Relaxed structures from a DFT study of In on Si's site in TiSi2 (Fddd)

They can include metastable forms and reference structures, such as a clean host or a free molecule. Learned potentials proposed many of the starting structures, and made any amorphous part.

A periodic cell (InSi63Ti32), relaxed in PBEsol:
96
Lattice="0 8.1787 -8.4994 0 -8.1787 -8.4994 -9.5211 8.1787 0" pbc="T T T"
Si -1.189 -0.736 -14.876
Ti -1.189 1.957 -14.876
Si -3.589 3.357 -14.854
Si -5.951 4.796 -14.875
Ti -8.329 6.128 -14.879
Si -8.328 8.877 -14.879
Si -2.384 -1.343 -12.753
Ti -0.002 -0.003 -12.754
Si -0.012 2.761 -12.763
Ti -7.138 4.086 -12.758
Si -9.519 5.422 -12.762
Si -7.144 6.843 -12.752
Ti -4.761 8.172 -12.752
Si -7.142 9.508 -12.753
Si -2.386 1.322 -12.742
Si -4.774 2.746 -12.741
Ti -2.426 4.056 -12.657
Si -4.763 5.417 -12.744
Si -8.317 4.806 -10.656
Si -1.201 -4.798 -10.648
Ti -1.183 -2.045 -10.643
Si -3.572 -0.709 -10.629
Si -5.95 0.712 -10.626
Si -1.188 0.705 -10.626
Ti -8.33 2.049 -10.629
Ti -3.57 2.049 -10.623
Si -5.95 3.384 -10.626
Si -1.178 3.381 -10.604
Si -3.583 4.806 -10.596
Ti -5.95 6.14 -10.626
Ti -1.196 6.133 -10.609
Si -8.335 7.472 -10.622
Si -3.565 7.472 -10.63
Si -5.95 8.885 -10.626
Ti -8.331 10.222 -10.629
Si -8.315 12.959 -10.603
Si -2.45 -2.72 -8.585
Ti -9.474 4.056 -8.595
Si -2.368 -5.418 -8.489
Si -0.009 -1.364 -8.493
Si -4.775 -1.328 -8.513
Ti -7.138 -0.004 -8.503
Ti -2.384 0.005 -8.503
Si -9.515 1.322 -8.51
Si -4.76 1.337 -8.501
Si -7.126 2.745 -8.511
Si -2.381 2.753 -8.497
Ti -4.762 4.086 -8.494
Si -7.138 5.417 -8.508
Si -2.381 5.422 -8.49
Si -4.756 6.842 -8.5
Ti -7.139 8.172 -8.5
Ti -2.377 8.175 -8.498
Si -9.52 9.512 -8.498
Si -4.758 9.508 -8.499
Si -7.139 10.928 -8.501
Ti -9.518 12.262 -8.491
Ti -4.764 12.259 -8.505
Si -7.135 13.603 -8.496
Si -9.516 15.014 -8.499
In -1.189 -3.394 -6.376
Ti -3.621 -2.012 -6.387
Si -5.959 -0.71 -6.376
Si -1.189 -0.627 -6.377
Si -3.575 0.719 -6.376
Ti -5.948 2.04 -6.379
Ti -1.189 2.058 -6.376
Si -8.311 3.357 -6.398
Si -3.572 3.377 -6.375
Si -5.949 4.796 -6.377
Si -1.189 4.793 -6.376
Ti -3.571 6.128 -6.373
Ti -8.279 6.166 -6.365
Si -5.941 7.469 -6.377
Si -8.325 8.897 -6.376
Si -3.572 8.877 -6.374
Ti -5.952 10.219 -6.373
Si -8.328 11.556 -6.377
Si -2.37 -1.364 -4.261
Si -2.38 1.333 -4.254
Si -4.762 2.749 -4.251
Ti -2.382 4.083 -4.261
Si -4.765 5.425 -4.257
Si -7.14 9.515 -4.251
Si -9.519 10.932 -4.255
Ti -7.136 4.08 -4.248
Si -9.45 5.459 -4.168
Si -7.124 6.851 -4.24
Ti -9.515 8.184 -4.249
Ti -4.761 8.175 -4.25
Si -1.191 0.705 -2.127
Ti -3.569 2.043 -2.124
Si -5.95 3.372 -2.127
Si -3.585 4.781 -2.15
Ti -5.95 6.133 -2.127
Si -8.327 7.47 -2.123
